Relaxed crystal structures

AlAsS (Pbam), relaxed in r2SCAN+rVV10:
{"group": "Pbam", "cell": {"a": 9.92, "b": 15.251, "c": 3.605}, "sites": [["Al", "4g", 0.6826, 0.2548, 0], ["Al", "4h", 0.8982, 0.1387, 0.5], ["As", "4g", 0.585, 0.1054, 0], ["As", "4h", 0.7151, 0.0341, 0.5], ["S", "4h", 0.822, 0.2814, 0.5], ["S", "4g", 0.0416, 0.125, 0]]}

W2As4S7 (R3), relaxed in r2SCAN+rVV10:
{"group": "R3", "cell": {"a": 6.336, "c": 53.712}, "sites": [["W", "3a", 0, 0, 0.6667], ["W", "9b", 0.1671, 0.3342, 0], ["S", "3a", 0, 0, 0.029], ["S", "9b", 0.5006, 0.0001, 0.0292], ["S", "3a", 0, 0, 0.9711], ["S", "9b", 0.4994, 0, 0.9709], ["As", "9b", 0.225, -0.0065, 0.0901], ["S", "9b", 0.3056, -0.0076, 0.1299], ["As", "3a", 0, 0, 0.1502], ["As", "9b", 0.7742, 0.0048, 0.91], ["S", "9b", 0.6937, 0.0062, 0.8702], ["As", "3a", 0, 0, 0.8499]]}

B4As4S7 (P-1), relaxed in r2SCAN+rVV10:
{"group": "P-1", "cell": {"a": 6.101, "b": 6.119, "c": 18.633, "alpha": 90.61, "beta": 92.72, "gamma": 119.85}, "sites": [["B", "2i", 0.0098, 0.0067, 0.0457], ["B", "2i", 0.5101, 0.0071, 0.0456], ["B", "2i", 0.0095, 0.5062, 0.0458], ["B", "2i", 0.5101, 0.5064, 0.0456], ["S", "2i", 0.3534, 0.6796, 0.09], ["S", "2i", 0.853, 0.6796, 0.0907], ["S", "2i", 0.3528, 0.18, 0.0905], ["S", "2i", 0.8522, 0.179, 0.0905], ["As", "2i", 0.6531, 0.7101, 0.3089], ["As", "2i", 0.4199, 0.9368, 0.2752], ["As", "2i", 0.1923, 0.4668, 0.2715], ["As", "2i", 0.2799, 0.7053, 0.4503], ["S", "2i", 0.6433, 0.7163, 0.4272], ["S", "2i", 0.3237, 0.0201, 0.3807], ["S", "2i", 0.0132, 0.3845, 0.375]]}

B4As4S7 (P-1), relaxed in r2SCAN+D4:
{"group": "P-1", "cell": {"a": 6.101, "b": 6.118, "c": 18.747, "alpha": 90.56, "beta": 92.71, "gamma": 119.86}, "sites": [["B", "2i", 0.0097, 0.0065, 0.0454], ["B", "2i", 0.5099, 0.0069, 0.0453], ["B", "2i", 0.0093, 0.506, 0.0455], ["B", "2i", 0.51, 0.5062, 0.0453], ["S", "2i", 0.3531, 0.6793, 0.0894], ["S", "2i", 0.8527, 0.6793, 0.0901], ["S", "2i", 0.3525, 0.1795, 0.0898], ["S", "2i", 0.852, 0.1787, 0.0898], ["As", "2i", 0.6522, 0.7097, 0.3091], ["As", "2i", 0.42, 0.9367, 0.2754], ["As", "2i", 0.1921, 0.4673, 0.2718], ["As", "2i", 0.2796, 0.7056, 0.4494], ["S", "2i", 0.6421, 0.7158, 0.4266], ["S", "2i", 0.3237, 0.02, 0.3802], ["S", "2i", 0.0131, 0.3851, 0.3747]]}

B4As4S7 (P-1), relaxed in r2SCAN+rVV10:
{"group": "P-1", "cell": {"a": 6.109, "b": 6.122, "c": 19.166, "alpha": 98.02, "beta": 84.6, "gamma": 119.92}, "sites": [["B", "2i", 0.9952, 0.0173, 0.0448], ["B", "2i", 0.4957, 0.0174, 0.0446], ["B", "2i", 0.9953, 0.5174, 0.0448], ["B", "2i", 0.4957, 0.5176, 0.0448], ["S", "2i", 0.3245, 0.7015, 0.0887], ["S", "2i", 0.8244, 0.7014, 0.0889], ["S", "2i", 0.3246, 0.2006, 0.0883], ["S", "2i", 0.8238, 0.2008, 0.0887], ["As", "2i", 0.5663, 0.4584, 0.3915], ["As", "2i", 0.3476, 0.7078, 0.4331], ["As", "2i", 0.1137, 0.2397, 0.4327], ["As", "2i", 0.1677, 0.4093, 0.261], ["S", "2i", 0.5297, 0.4132, 0.2761], ["S", "2i", 0.2333, 0.7552, 0.3328], ["S", "2i", 0.9136, 0.1175, 0.3325]]}

Mg3Al4As6S8Cl2 (P-3m1), relaxed in r2SCAN+rVV10:
{"group": "P-3m1", "cell": {"a": 3.645, "c": 44.6}, "sites": [["Mg", "1a", 0, 0, 0], ["Mg", "2c", 0, 0, 0.3097], ["Cl", "2d", "1/3", "2/3", 0.0305], ["As", "2d", "2/3", "1/3", 0.1042], ["As", "2d", "1/3", "2/3", 0.1345], ["As", "2d", "2/3", "1/3", 0.4849], ["S", "2d", "2/3", "1/3", 0.2085], ["S", "2d", "1/3", "2/3", 0.2785], ["S", "2d", "2/3", "1/3", 0.3408], ["S", "2d", "1/3", "2/3", 0.4109], ["Al", "2d", "1/3", "2/3", 0.2302], ["Al", "2d", "2/3", "1/3", 0.3891]]}

Mg3Al4As6S8Br2 (P-3m1), relaxed in r2SCAN+rVV10:
{"group": "P-3m1", "cell": {"a": 3.664, "c": 45.024}, "sites": [["Mg", "1a", 0, 0, 0], ["Mg", "2c", 0, 0, 0.3121], ["Br", "2d", "1/3", "2/3", 0.0346], ["As", "2d", "2/3", "1/3", 0.1092], ["As", "2d", "1/3", "2/3", 0.1391], ["As", "2d", "2/3", "1/3", 0.4851], ["S", "2d", "2/3", "1/3", 0.2122], ["S", "2d", "1/3", "2/3", 0.2813], ["S", "2d", "2/3", "1/3", 0.3428], ["S", "2d", "1/3", "2/3", 0.412], ["Al", "2d", "1/3", "2/3", 0.2335], ["Al", "2d", "2/3", "1/3", 0.3906]]}
